Relaxed structures from a DFT study of an O vacancy near the interface of Si4O5N2 on Si(001)

They can include metastable forms and reference structures, such as a clean host or a free molecule. Learned potentials proposed many of the starting structures, and made any amorphous part.

A periodic cell (H6N22O53Si154, charge +2), relaxed in r2SCAN:
235
Lattice="11.5491 0 0 0 11.5491 0 -0.5436 -0.5228 28.8671" pbc="T T T"
O 10.951 7.231 0.317
O 3.498 11.285 0.266
Si 2.259 3.506 0.595
Si 9.312 3.92 0.59
O 5.264 6.007 0.59
Si 1.902 11.158 0.591
Si 5.107 11.236 0.636
Si 4.66 7.507 0.652
Si 5.29 3.289 0.83
Si 9.387 0.019 0.886
Si 2.348 7.472 0.991
Si 9.46 7.444 1.055
Si 1.707 1.627 1.924
O 5.612 8.054 1.855
Si 1.817 5.438 2.006
Si 5.477 1.461 2.145
Si 9.359 1.987 2.051
Si 5.502 5.226 2.061
Si 1.75 9.409 2.143
Si 9.407 9.53 2.098
Si 9.346 5.536 2.288
Si 5.534 9.639 2.314
Si 7.433 1.784 3.45
Si 11.365 1.808 3.362
Si 11.419 5.545 3.406
Si 3.545 1.642 3.472
Si 3.644 5.524 3.495
Si 7.363 5.605 3.48
Si 11.359 9.487 3.457
Si 7.517 9.636 3.542
Si 3.581 9.565 3.618
Si 3.625 3.606 4.835
Si 11.37 3.677 4.821
Si 3.642 7.519 4.809
Si 11.344 7.506 4.766
Si 7.459 7.584 4.785
Si 11.345 11.44 4.775
Si 7.541 -0.054 4.912
Si 7.427 3.695 4.851
Si 3.586 11.423 4.974
Si 9.411 7.53 6.138
Si 9.473 -0.114 6.215
Si 5.53 3.65 6.229
Si 1.719 3.664 6.218
Si 9.412 3.683 6.168
Si 1.71 7.538 6.164
Si 5.556 7.558 6.184
Si 1.653 11.428 6.241
Si 5.572 11.418 6.225
Si 5.564 5.62 7.546
Si 9.419 5.621 7.535
Si 1.687 9.47 7.527
Si 9.436 9.468 7.52
Si 1.702 1.773 7.606
Si 5.575 1.753 7.606
Si 9.448 1.787 7.586
Si 1.714 5.623 7.554
Si 5.568 9.476 7.557
Si 3.643 1.749 8.938
Si 7.509 1.749 8.934
Si 3.646 5.636 8.928
Si 7.496 5.62 8.909
Si 11.341 5.627 8.928
Si 3.613 9.493 8.883
Si 7.51 9.486 8.896
Si 11.347 9.481 8.911
Si 11.355 1.774 8.969
Si -0.184 -0.166 10.32
Si 3.636 -0.172 10.295
Si 7.508 -0.167 10.315
Si -0.183 3.695 10.299
Si 3.658 3.678 10.269
Si 7.501 3.681 10.258
Si -0.182 7.582 10.276
Si 3.631 7.596 10.267
Si 7.509 7.571 10.259
Si 9.419 3.645 11.608
Si 1.756 3.659 11.649
Si 5.585 3.687 11.625
Si 9.444 7.602 11.616
Si 5.57 7.657 11.603
Si 1.749 -0.173 11.701
Si 5.553 -0.162 11.662
Si 9.442 -0.158 11.68
Si 1.729 7.563 11.671
Si 9.471 5.614 12.838
Si 5.532 5.697 12.847
Si 5.559 1.757 13.016
Si 1.75 5.589 12.972
Si 1.742 1.756 13.068
Si 9.436 1.761 13.051
Si 1.795 9.466 13.095
Si 5.611 9.521 13.109
Si 9.44 9.489 13.069
Si 7.511 5.777 14.046
Si -0.221 5.443 14.248
Si 3.694 5.676 14.312
Si -0.188 1.714 14.44
Si 7.48 1.724 14.383
Si 3.674 1.811 14.441
Si -0.164 9.427 14.407
Si 3.714 9.461 14.533
Si 7.555 9.624 14.514
Si 7.33 3.859 15.288
Si -0.119 7.368 15.528
Si 7.529 7.552 15.598
Si 3.621 3.808 15.747
Si -0.177 -0.225 15.819
Si 3.75 -0.1 15.826
Si -0.26 3.617 15.833
Si 3.741 7.477 15.879
Si 7.642 -0.017 16.06
Si 9.075 3.858 16.745
Si 5.63 4.447 16.805
Si 9.496 7.088 16.769
Si 1.693 6.885 16.931
Si 1.76 0.16 17.038
Si 5.785 6.8 16.959
H 1.743 1.658 17.079
Si 1.712 4.37 17.056
Si 5.609 -0.047 17.309
N 9.287 5.43 17.414
Si 9.705 -0.029 17.498
O 8.326 2.761 17.791
O 1.387 7.848 18.246
O 5.396 10.103 18.212
N 5.693 1.333 18.443
O 6.052 3.955 18.353
N 9.81 7.628 18.418
O 1.99 3.701 18.547
O 6.29 6.973 18.527
O 9.544 10.234 18.482
O 10.246 1.115 18.589
Si 6.922 2.609 18.613
Si 9.729 6.004 18.932
Si 1.871 -0.072 19.376
O 11.162 5.426 19.442
Si 9.439 8.932 19.425
N 3.59 -0.118 19.621
O 3.453 8.655 19.579
Si 4.465 9.931 19.553
Si 1.845 8.375 19.693
Si 4.577 1.3 19.79
Si 7.163 7.085 19.882
N 1.073 1.472 19.974
Si 1.966 3.005 20.01
N 7.842 8.676 20.004
Si 10.897 1.309 20.076
O 7.418 2.371 20.135
N 8.526 5.939 20.137
N 1.225 9.978 20.112
N 3.521 2.504 20.564
Si 0.536 5.665 20.744
O 1.399 7.079 20.683
O 7.607 -0.265 20.763
O 10.406 9.008 20.792
O 5.462 9.707 20.813
O 10.181 2.5 20.945
O 10.66 -0.007 20.988
O 1.389 4.275 20.97
H 6.215 6.848 20.974
Si 7.068 9.781 21.036
Si 7.071 1.203 21.227
Si -0.069 10.174 21.232
N 5.398 1.137 21.352
Si 9.031 5.667 21.724
N 10.835 5.766 22.015
H 2.934 0.498 22.101
Si 3.908 1.594 22.066
Si 9.26 2.678 22.283
O 8.681 4.199 22.307
O 8.01 1.665 22.471
O 8.235 6.748 22.619
O 7.421 9.346 22.576
O 0.534 10.292 22.763
Si 7.347 7.915 23.314
O 5.766 7.506 23.373
O 3.972 2.057 23.633
O 10.16 2.52 23.622
Si -0.417 5.57 23.632
H 1.802 4.983 23.751
Si 0.957 10.901 24.231
H 7.262 4.592 24.299
O 3.313 8.159 24.318
O 2.446 0.019 24.403
N 1.027 5.241 24.355
O 9.911 5.859 24.561
O -0.045 0.547 24.678
Si 4.812 7.587 24.675
Si 3.585 1.076 24.907
N 7.99 7.918 24.913
Si 10.469 1.738 25.008
N 7.301 5.105 25.172
O 4.727 6.088 25.341
N 0.9 9.547 25.31
O 4.893 0.253 25.418
Si 8.531 6.297 25.359
Si 2.271 8.534 25.528
O 9.197 1.101 25.79
N 5.49 8.675 25.82
O 11.007 2.911 25.971
Si 7.167 8.946 26.041
N 7.352 10.664 26.042
O 3.11 2.036 26.12
Si 5.872 5.226 26.149
Si 1.43 5.554 26.051
O 1.879 7.082 26.122
O 10.047 10.211 26.252
Si 8.864 -0.291 26.54
O 2.605 4.562 26.49
Si 5.943 -0.035 26.632
O 3.06 9.338 26.679
Si -0.097 9.578 26.733
N 5.209 3.758 26.779
Si 3.518 3.337 27.029
N 0.053 5.315 27.036
N 9.018 6.351 26.974
O -0.386 8.043 27.099
Si 4.565 9.098 27.193
O 6.49 1.353 27.259
Si -0.342 3.666 27.381
O 6.419 6.119 27.402
Si 10.591 6.611 27.567
O 7.538 8.498 27.57
Si 6.161 2.817 27.908
N 5.229 10.536 27.885
Si 7.716 6.911 27.961
O 0.497 10.382 28.048
O 0.863 2.874 28.074
O 8.878 -0.158 28.19
O 4.485 7.88 28.234
O 7.556 3.492 28.366
O 10.035 3.585 28.468
H 1.353 7.1 28.467
N 3.29 2.981 28.728

A periodic cell (H6N22O53Si154), relaxed in r2SCAN:
235
Lattice="11.5491 0 0 0 11.5491 0 -0.5436 -0.5228 28.8671" pbc="T T T"
O 10.902 7.28 0.136
O 0.415 11.321 0.29
O 3.31 11.293 0.318
Si 10.318 11.362 0.448
Si 2.193 3.527 0.647
Si 9.291 3.807 0.558
O 5.126 6.014 0.575
Si 4.546 7.525 0.642
Si 4.953 11.234 0.615
Si 5.19 3.267 0.811
Si 9.469 7.416 0.999
Si 2.253 7.571 1.024
Si 1.856 11.326 1.119
Si 9.561 1.745 1.773
O 5.552 8.06 1.811
Si 9.559 9.552 1.946
Si 5.464 5.225 2.017
Si 1.786 5.5 2.015
Si 5.485 1.444 2.124
Si 1.843 1.803 2.23
Si 9.382 5.483 2.219
Si 5.541 9.646 2.273
Si 1.821 9.407 2.388
Si 7.588 1.701 3.245
Si 11.348 1.834 3.39
Si 11.401 5.537 3.424
Si 7.387 5.591 3.4
Si 7.622 9.636 3.378
Si 3.647 5.545 3.495
Si 11.337 9.441 3.511
Si 3.702 1.709 3.627
Si 3.7 9.553 3.736
Si 7.498 3.636 4.72
Si 7.501 7.595 4.695
Si 7.585 -0.08 4.808
Si 11.376 3.679 4.848
Si 11.355 7.483 4.806
Si 11.361 11.435 4.777
Si 3.701 3.674 4.909
Si 3.701 7.499 4.867
Si 3.647 11.434 5.049
Si 9.408 7.525 6.132
Si 9.477 -0.112 6.189
Si 1.745 3.672 6.228
Si 5.648 3.664 6.208
Si 9.414 3.692 6.155
Si 1.737 7.527 6.18
Si 5.644 7.548 6.178
Si 1.669 11.428 6.247
Si 5.663 11.42 6.219
Si 5.654 5.621 7.547
Si 9.421 5.623 7.536
Si 1.711 9.47 7.531
Si 5.622 9.476 7.548
Si 9.446 9.474 7.507
Si 1.727 1.775 7.609
Si 5.631 1.763 7.59
Si 9.455 1.789 7.568
Si 1.746 5.622 7.57
Si 3.683 1.755 8.919
Si 7.54 1.763 8.944
Si 3.701 5.634 8.909
Si 7.537 5.632 8.947
Si 11.358 5.634 8.922
Si 3.652 9.498 8.868
Si 7.541 9.491 8.91
Si 11.36 9.487 8.902
Si 11.368 1.783 8.956
Si -0.17 -0.156 10.312
Si 3.665 -0.163 10.285
Si 7.529 -0.155 10.321
Si -0.169 3.702 10.293
Si 3.688 3.683 10.258
Si 7.527 3.688 10.276
Si -0.169 7.591 10.273
Si 3.665 7.599 10.252
Si 7.536 7.586 10.282
Si 1.776 3.672 11.637
Si 5.601 3.699 11.629
Si 9.443 3.658 11.618
Si 9.469 7.618 11.632
Si 5.587 7.671 11.612
Si 1.769 -0.159 11.689
Si 5.571 -0.147 11.667
Si 9.461 -0.142 11.685
Si 1.754 7.57 11.656
Si 9.488 5.627 12.847
Si 5.541 5.708 12.853
Si 5.569 1.778 13.02
Si 1.763 5.601 12.969
Si 1.752 1.771 13.063
Si 9.45 1.778 13.057
Si 1.811 9.475 13.083
Si 5.622 9.537 13.116
Si 9.454 9.509 13.079
Si 7.521 5.793 14.046
Si -0.207 5.456 14.258
Si 3.701 5.693 14.32
Si -0.178 1.73 14.446
Si 3.681 1.838 14.442
Si 7.488 1.755 14.385
Si -0.145 9.437 14.403
Si 3.721 9.482 14.536
Si 7.563 9.645 14.523
Si 7.343 3.886 15.303
Si -0.121 7.383 15.537
Si 7.538 7.566 15.596
Si -0.177 -0.217 15.813
Si 3.744 -0.072 15.824
Si -0.253 3.634 15.848
Si 3.619 3.831 15.764
Si 3.744 7.498 15.885
Si 7.626 0.019 16.059
Si 9.082 3.886 16.77
Si 5.633 4.475 16.814
Si 9.492 7.101 16.789
Si 1.691 6.909 16.937
Si 1.753 0.219 17.024
H 1.734 1.719 17.021
Si 5.794 6.826 16.966
Si 1.71 4.405 17.085
Si 5.588 0.004 17.323
N 9.311 5.449 17.445
Si 9.683 -0.008 17.474
O 8.313 2.786 17.796
O 1.375 7.875 18.238
O 5.383 10.159 18.227
N 5.654 1.39 18.443
O 6.056 3.994 18.364
N 9.758 7.671 18.422
O 10.258 1.15 18.522
O 6.313 7 18.52
O 9.449 10.276 18.468
Si 6.91 2.636 18.623
O 1.984 3.771 18.585
Si 9.709 6.049 18.979
Si 1.851 0.004 19.358
Si 9.37 8.975 19.424
O 11.138 5.513 19.526
N 3.566 -0.051 19.618
O 3.428 8.721 19.552
Si 4.438 9.994 19.561
Si 1.823 8.428 19.684
Si 4.542 1.374 19.809
Si 7.146 7.092 19.914
Si 10.872 1.363 20.029
N 1.047 1.54 19.959
N 7.792 8.704 20.044
N 1.19 10.041 20.035
O 7.409 2.353 20.127
Si 1.917 3.1 20.066
N 8.504 5.966 20.165
N 3.476 2.566 20.605
O 1.395 7.174 20.701
O 10.371 9.06 20.752
O 5.407 9.758 20.833
O 7.567 -0.263 20.867
O 10.604 0.032 20.9
O 10.146 2.537 20.885
Si 0.462 5.796 20.874
H 6.138 6.862 20.949
O 1.319 4.362 21.016
Si 7.01 9.782 21.104
Si -0.104 10.23 21.152
Si 7.05 1.232 21.265
N 5.367 1.202 21.362
Si 9.066 5.724 21.775
H 2.894 0.525 22.08
Si 3.867 1.622 22.092
N 10.781 6.071 22.094
Si 9.29 2.704 22.277
O 8.742 4.219 22.273
O 7.993 1.735 22.478
O 8.094 6.743 22.572
O 7.287 9.295 22.64
O 0.521 10.363 22.647
Si 7.2 7.834 23.338
O 5.624 7.415 23.368
O 10.23 2.387 23.546
O 3.92 2.014 23.673
H 1.141 4.857 23.718
Si 10.967 6.432 23.812
Si 1.007 10.813 24.152
H 7.059 4.392 24.297
N 0.853 5.607 24.336
O 3.207 8.015 24.337
O 2.521 -0.153 24.375
O 9.656 5.676 24.46
O 0.088 0.488 24.659
Si 4.691 7.467 24.691
Si 3.572 0.977 24.923
Si 10.506 1.601 24.93
N 7.801 7.737 24.942
N 0.842 9.332 25.006
N 7.114 4.919 25.157
Si 10.863 8.553 25.173
Si 8.356 6.085 25.331
O 9.789 9.79 25.314
O 4.93 0.233 25.406
O 4.601 5.974 25.354
O 9.224 0.821 25.541
Si 2.178 8.435 25.54
N 5.34 8.586 25.827
O 10.979 2.724 25.982
Si 1.35 5.537 25.988
N 7.277 10.502 26.021
Si 7.017 8.795 26.066
O 3.024 1.879 26.151
Si 5.729 5.097 26.155
Si 8.935 10.902 26.168
O 1.864 7.039 26.31
O 2.455 4.405 26.352
Si 5.946 -0.111 26.643
O 10.871 7.812 26.627
O 2.916 9.396 26.605
N 5.089 3.624 26.773
Si 3.391 3.24 26.996
N 0.001 5.201 27.018
N 8.836 6.11 26.957
Si 4.4 9.101 27.156
O 6.503 1.266 27.296
Si -0.399 3.562 27.346
O 6.268 5.991 27.412
Si 10.438 6.451 27.407
O 7.409 8.336 27.579
O 9.295 10.893 27.76
Si 6.075 2.718 27.916
N 5.084 10.522 27.862
Si 7.596 6.749 27.965
O 0.712 2.773 28.202
O 4.306 7.893 28.209
O 9.881 3.56 28.313
O 7.422 3.424 28.469
H 1.175 7.312 28.547
N 3.184 2.967 28.717

A periodic cell (H6N22O53Si154), relaxed in r2SCAN:
235
Lattice="11.5491 0 0 0 11.5491 0 -0.5436 -0.5228 28.8671" pbc="T T T"
O 10.961 7.267 0.325
O 3.364 11.258 0.281
Si 2.249 3.501 0.628
Si 9.333 3.841 0.646
O 5.212 6.015 0.601
Si 1.689 11.203 0.575
Si 4.968 11.24 0.632
Si 10.254 0.021 0.75
Si 4.616 7.521 0.658
Si 5.276 3.286 0.865
Si 2.308 7.518 1.02
Si 9.483 7.509 1.113
O 5.589 8.072 1.839
Si 1.712 1.633 1.964
Si 9.431 1.837 1.997
Si 1.803 5.462 2.018
Si 9.413 9.671 2.019
Si 5.49 5.242 2.069
Si 5.463 1.442 2.152
Si 1.681 9.464 2.155
Si 9.355 5.54 2.273
Si 5.508 9.661 2.303
Si 7.489 1.76 3.372
Si 11.354 1.854 3.382
Si 11.407 5.555 3.43
Si 3.553 1.673 3.488
Si 3.634 5.542 3.506
Si 7.374 5.608 3.474
Si 11.285 9.474 3.455
Si 7.54 9.627 3.472
Si 3.549 9.584 3.599
Si 7.431 3.664 4.805
Si 11.387 3.688 4.849
Si 3.63 7.545 4.809
Si 11.338 7.522 4.781
Si 7.446 7.605 4.762
Si 11.347 11.447 4.758
Si 7.534 -0.068 4.865
Si 3.633 3.626 4.852
Si 3.582 11.434 4.972
Si 9.394 7.534 6.131
Si 9.463 -0.11 6.186
Si 1.729 3.687 6.238
Si 5.553 3.661 6.219
Si 9.405 3.688 6.154
Si 1.703 7.543 6.171
Si 5.555 7.562 6.175
Si 1.644 11.434 6.233
Si 5.582 11.421 6.202
Si 5.566 5.628 7.541
Si 9.406 5.625 7.526
Si 1.688 9.48 7.526
Si 5.568 9.485 7.545
Si 9.43 9.479 7.506
Si 1.704 1.776 7.603
Si 5.575 1.755 7.589
Si 9.44 1.787 7.568
Si 1.724 5.637 7.569
Si 3.647 1.752 8.93
Si 7.507 1.754 8.923
Si 3.656 5.64 8.935
Si 7.493 5.631 8.908
Si 11.335 5.633 8.921
Si 3.617 9.498 8.878
Si 7.509 9.492 8.888
Si 11.341 9.487 8.901
Si 11.349 1.779 8.957
Si -0.186 -0.161 10.311
Si 3.639 -0.167 10.291
Si 7.507 -0.16 10.308
Si -0.186 3.698 10.291
Si 3.661 3.679 10.267
Si 7.499 3.686 10.251
Si -0.185 7.588 10.27
Si 3.637 7.604 10.265
Si 7.51 7.581 10.256
Si 9.417 3.65 11.603
Si 1.755 3.662 11.643
Si 5.587 3.689 11.623
Si 9.444 7.608 11.614
Si 5.573 7.664 11.604
Si 1.749 -0.168 11.694
Si 5.555 -0.158 11.659
Si 9.441 -0.153 11.675
Si 1.73 7.567 11.665
Si 9.472 5.618 12.835
Si 5.537 5.7 12.845
Si 5.563 1.761 13.014
Si 9.436 1.766 13.047
Si 1.752 5.592 12.967
Si 1.742 1.759 13.064
Si 1.796 9.469 13.09
Si 5.615 9.527 13.109
Si 9.442 9.495 13.068
Si 7.514 5.78 14.046
Si -0.219 5.446 14.246
Si 3.697 5.679 14.31
Si -0.188 1.717 14.438
Si 7.482 1.729 14.383
Si 3.677 1.815 14.438
Si -0.161 9.428 14.403
Si 3.716 9.464 14.53
Si 7.558 9.627 14.515
Si 7.336 3.863 15.292
Si -0.116 7.37 15.529
Si 7.535 7.555 15.6
Si 3.626 3.811 15.746
Si -0.175 -0.224 15.816
Si 3.754 -0.096 15.824
Si -0.257 3.619 15.833
Si 3.747 7.479 15.878
Si 7.643 -0.013 16.06
Si 9.08 3.863 16.749
Si 5.633 4.449 16.808
Si 9.5 7.091 16.773
Si 1.699 6.883 16.927
Si 1.764 0.169 17.032
Si 5.793 6.802 16.964
H 1.743 1.668 17.072
Si 1.718 4.369 17.057
Si 5.61 -0.042 17.311
N 9.295 5.433 17.423
Si 9.706 -0.026 17.493
O 8.328 2.768 17.797
O 1.394 7.842 18.245
O 5.399 10.107 18.216
N 5.693 1.336 18.448
O 6.053 3.956 18.359
N 9.81 7.635 18.422
O 6.302 6.972 18.533
O 9.536 10.241 18.483
O 10.255 1.123 18.575
Si 6.924 2.609 18.617
O 2.001 3.705 18.551
Si 9.733 6.011 18.941
Si 1.877 -0.066 19.367
Si 9.437 8.939 19.428
O 11.167 5.437 19.453
N 3.594 -0.115 19.624
O 3.456 8.659 19.58
Si 4.47 9.934 19.558
Si 1.847 8.378 19.69
Si 4.581 1.304 19.801
Si 7.17 7.084 19.893
N 1.078 1.477 19.969
Si 1.973 3.01 20.016
N 7.843 8.678 20.013
Si 10.899 1.318 20.065
O 7.422 2.363 20.136
N 8.534 5.942 20.146
N 1.224 9.982 20.087
N 3.525 2.506 20.575
O 1.401 7.087 20.686
O 7.608 -0.27 20.781
Si 0.536 5.672 20.762
O 10.412 9.014 20.786
O 5.463 9.708 20.818
O 10.185 2.508 20.933
O 10.653 -0.005 20.96
O 1.395 4.282 20.971
H 6.216 6.846 20.977
Si 7.07 9.775 21.058
Si 7.081 1.203 21.239
Si -0.062 10.186 21.218
N 5.406 1.141 21.358
Si 9.04 5.674 21.739
N 10.843 5.768 22.033
H 2.943 0.492 22.097
Si 3.914 1.589 22.084
Si 9.282 2.683 22.289
O 8.689 4.199 22.302
O 8.03 1.669 22.47
O 8.239 6.761 22.612
O 7.414 9.335 22.593
O 0.564 10.326 22.722
Si 7.351 7.906 23.348
O 5.777 7.48 23.387
O 3.977 2.046 23.644
O 10.203 2.528 23.607
Si -0.424 5.558 23.659
H 1.795 4.966 23.77
Si 0.982 10.889 24.217
H 7.252 4.581 24.332
O 3.325 8.105 24.295
O 2.475 -0.001 24.399
N 1.017 5.215 24.373
O 9.888 5.843 24.562
O -0.004 0.552 24.653
Si 4.823 7.56 24.698
Si 3.604 1.057 24.932
N 7.989 7.903 24.937
Si 10.48 1.718 25
N 7.299 5.09 25.205
N 0.894 9.488 25.216
O 4.921 0.248 25.419
O 4.74 6.064 25.363
Si 8.523 6.283 25.402
Si 2.269 8.501 25.491
O 9.183 1.052 25.683
N 5.487 8.661 25.831
O 10.994 2.88 25.99
O 3.12 2.021 26.134
Si 1.427 5.531 26.078
O 1.888 7.056 26.112
Si 7.165 8.939 26.078
O 10.039 10.168 26.145
N 7.352 10.648 26.084
Si 5.875 5.207 26.197
Si 8.894 -0.304 26.549
O 2.606 4.536 26.492
O 3.049 9.335 26.616
Si 5.944 -0.054 26.674
Si -0.107 9.544 26.652
N 5.212 3.74 26.814
N 0.046 5.294 27.048
N 9.013 6.327 27.007
O -0.398 8.007 27.026
Si 3.521 3.32 27.06
Si 4.531 9.096 27.191
O 6.468 1.343 27.289
Si -0.353 3.641 27.405
O 6.423 6.097 27.444
Si 10.589 6.603 27.584
O 7.526 8.468 27.593
O 0.595 10.356 27.869
N 5.152 10.538 27.89
Si 6.162 2.796 27.96
Si 7.721 6.893 28.018
O 9.009 -0.094 28.136
O 0.862 2.863 28.093
O 4.428 7.859 28.207
O 7.559 3.454 28.426
O 10.023 3.58 28.479
H 1.333 7.11 28.483
N 3.281 2.976 28.75

A periodic cell (H6N22O53Si154, charge +1, net moment 1 μB), relaxed in r2SCAN:
235
Lattice="11.5491 0 0 0 11.5491 0 -0.5436 -0.5228 28.8671" pbc="T T T"
O 10.894 7.283 0.136
O 0.404 11.323 0.307
O 3.302 11.3 0.336
Si 10.305 11.368 0.445
Si 2.184 3.528 0.641
Si 9.281 3.813 0.552
O 5.117 6.016 0.581
Si 4.542 7.529 0.64
Si 4.948 11.244 0.61
Si 5.18 3.268 0.803
Si 9.459 7.418 0.992
Si 2.246 7.572 1.02
Si 1.846 11.331 1.125
Si 9.549 1.751 1.778
O 5.547 8.067 1.81
Si 9.544 9.553 1.948
Si 5.457 5.226 2.018
Si 1.778 5.503 2.022
Si 5.481 1.451 2.131
Si 1.831 1.812 2.242
Si 9.373 5.488 2.219
Si 5.533 9.649 2.281
Si 1.81 9.401 2.396
Si 7.582 1.705 3.25
Si 11.335 1.841 3.393
Si 11.391 5.538 3.423
Si 7.381 5.592 3.4
Si 7.613 9.641 3.384
Si 3.639 5.542 3.495
Si 11.322 9.45 3.51
Si 3.695 1.711 3.627
Si 3.686 9.554 3.739
Si 7.49 3.641 4.724
Si 7.493 7.597 4.697
Si 7.577 -0.076 4.814
Si 11.349 7.486 4.807
Si 11.351 11.438 4.785
Si 3.692 3.676 4.916
Si 11.365 3.685 4.855
Si 3.694 7.495 4.872
Si 3.641 11.433 5.055
Si 9.399 7.531 6.13
Si 9.466 -0.106 6.194
Si 1.736 3.676 6.23
Si 5.64 3.667 6.21
Si 9.404 3.697 6.158
Si 1.728 7.532 6.18
Si 5.637 7.552 6.179
Si 5.657 11.425 6.223
Si 1.659 11.434 6.25
Si 5.642 5.624 7.548
Si 9.415 5.629 7.535
Si 1.707 9.473 7.534
Si 9.439 9.477 7.508
Si 1.72 1.78 7.613
Si 5.621 1.768 7.595
Si 9.447 1.795 7.571
Si 1.738 5.626 7.571
Si 5.614 9.479 7.55
Si 3.675 1.76 8.922
Si 7.531 1.768 8.945
Si 3.692 5.641 8.91
Si 7.529 5.64 8.944
Si 11.349 5.642 8.921
Si 3.647 9.503 8.871
Si 7.533 9.496 8.909
Si 11.352 9.493 8.901
Si 11.358 1.788 8.957
Si -0.175 -0.151 10.31
Si 3.658 -0.158 10.286
Si 7.521 -0.149 10.319
Si -0.176 3.708 10.29
Si 3.678 3.689 10.258
Si 7.518 3.695 10.273
Si -0.174 7.596 10.27
Si 3.658 7.603 10.252
Si 7.528 7.59 10.279
Si 1.767 3.679 11.637
Si 5.593 3.706 11.626
Si 9.435 3.664 11.614
Si 9.46 7.625 11.628
Si 5.58 7.677 11.612
Si 1.76 -0.153 11.69
Si 5.565 -0.141 11.666
Si 9.454 -0.137 11.681
Si 1.746 7.578 11.656
Si 9.481 5.633 12.841
Si 5.53 5.713 12.85
Si 5.562 1.785 13.016
Si 1.755 5.609 12.965
Si 1.745 1.777 13.06
Si 9.444 1.782 13.051
Si 1.805 9.481 13.083
Si 5.614 9.543 13.114
Si 9.447 9.515 13.075
Si 7.514 5.8 14.044
Si -0.215 5.463 14.257
Si 3.691 5.701 14.322
Si -0.186 1.735 14.445
Si 3.673 1.844 14.441
Si 7.482 1.76 14.382
Si -0.154 9.443 14.403
Si 3.713 9.489 14.536
Si 7.556 9.652 14.521
Si 7.334 3.892 15.298
Si -0.127 7.389 15.534
Si 7.53 7.573 15.591
Si -0.183 -0.211 15.811
Si 3.736 -0.066 15.823
Si -0.259 3.64 15.843
Si 3.612 3.837 15.761
Si 3.738 7.506 15.884
Si 7.618 0.025 16.056
Si 9.073 3.89 16.77
Si 5.627 4.481 16.812
Si 9.484 7.105 16.789
Si 1.683 6.916 16.939
Si 1.746 0.225 17.026
H 1.723 1.725 17.011
Si 5.788 6.834 16.966
Si 1.704 4.41 17.087
Si 5.58 0.011 17.325
N 9.304 5.454 17.441
Si 9.677 -0.002 17.476
O 8.304 2.789 17.788
O 1.365 7.884 18.234
O 5.375 10.164 18.221
N 5.645 1.397 18.44
O 6.052 4 18.359
N 9.748 7.676 18.418
O 10.251 1.157 18.519
O 6.309 7.006 18.516
O 9.44 10.279 18.461
Si 6.903 2.64 18.623
O 1.977 3.772 18.581
Si 9.7 6.053 18.979
Si 1.844 0.009 19.362
Si 9.361 8.98 19.423
O 11.131 5.519 19.521
O 3.421 8.726 19.544
N 3.559 -0.046 19.613
Si 4.43 9.998 19.559
Si 1.816 8.434 19.683
Si 4.534 1.38 19.809
Si 7.138 7.097 19.915
Si 10.864 1.368 20.029
N 1.04 1.545 19.956
N 7.784 8.709 20.042
N 1.183 10.047 20.034
O 7.403 2.357 20.124
Si 1.909 3.104 20.066
N 8.495 5.971 20.163
N 3.468 2.571 20.603
O 1.387 7.179 20.696
O 10.364 9.064 20.747
O 5.4 9.762 20.83
O 7.559 -0.258 20.864
O 10.596 0.036 20.896
O 10.138 2.543 20.883
Si 0.454 5.801 20.871
H 6.126 6.866 20.946
O 1.311 4.367 21.011
Si 7.002 9.788 21.103
Si -0.113 10.234 21.151
Si 7.043 1.236 21.265
N 5.36 1.208 21.36
Si 9.058 5.728 21.774
H 2.887 0.531 22.078
Si 3.86 1.627 22.091
N 10.773 6.076 22.092
Si 9.283 2.71 22.276
O 8.734 4.224 22.271
O 7.986 1.739 22.477
O 8.086 6.747 22.571
O 7.279 9.3 22.639
O 0.512 10.364 22.646
Si 7.192 7.839 23.337
O 5.616 7.419 23.368
O 10.222 2.393 23.545
O 3.914 2.017 23.674
H 1.15 4.873 23.713
Si 10.959 6.435 23.81
Si 0.998 10.815 24.15
H 7.05 4.396 24.296
N 0.845 5.612 24.337
O 3.197 8.02 24.34
O 2.513 -0.152 24.375
O 9.65 5.679 24.461
O 0.079 0.489 24.657
Si 4.682 7.472 24.689
Si 3.563 0.978 24.919
Si 10.499 1.604 24.926
N 7.792 7.74 24.942
N 0.833 9.335 25.008
N 7.105 4.922 25.158
Si 10.854 8.556 25.171
Si 8.348 6.088 25.327
O 9.779 9.792 25.316
O 4.92 0.236 25.409
O 4.591 5.98 25.356
O 9.216 0.827 25.542
Si 2.168 8.44 25.542
N 5.332 8.59 25.828
O 10.975 2.725 25.98
Si 1.342 5.543 25.988
N 7.27 10.505 26.025
Si 7.009 8.798 26.064
O 3.015 1.879 26.152
Si 5.719 5.103 26.152
Si 8.928 10.907 26.164
O 1.856 7.043 26.316
O 2.445 4.409 26.358
Si 5.94 -0.107 26.64
O 10.862 7.817 26.628
O 2.905 9.4 26.611
N 5.079 3.629 26.772
Si 3.382 3.241 26.988
N -0.007 5.204 27.02
N 8.826 6.112 26.957
Si 4.391 9.105 27.152
O 6.497 1.268 27.299
Si -0.409 3.566 27.34
O 6.255 5.992 27.415
Si 10.428 6.456 27.403
O 7.399 8.339 27.581
O 9.29 10.9 27.76
Si 6.066 2.721 27.908
N 5.074 10.527 27.865
Si 7.585 6.751 27.959
O 0.697 2.776 28.207
O 4.299 7.902 28.215
O 9.87 3.559 28.311
O 7.407 3.429 28.476
H 1.164 7.317 28.546
N 3.173 2.966 28.717
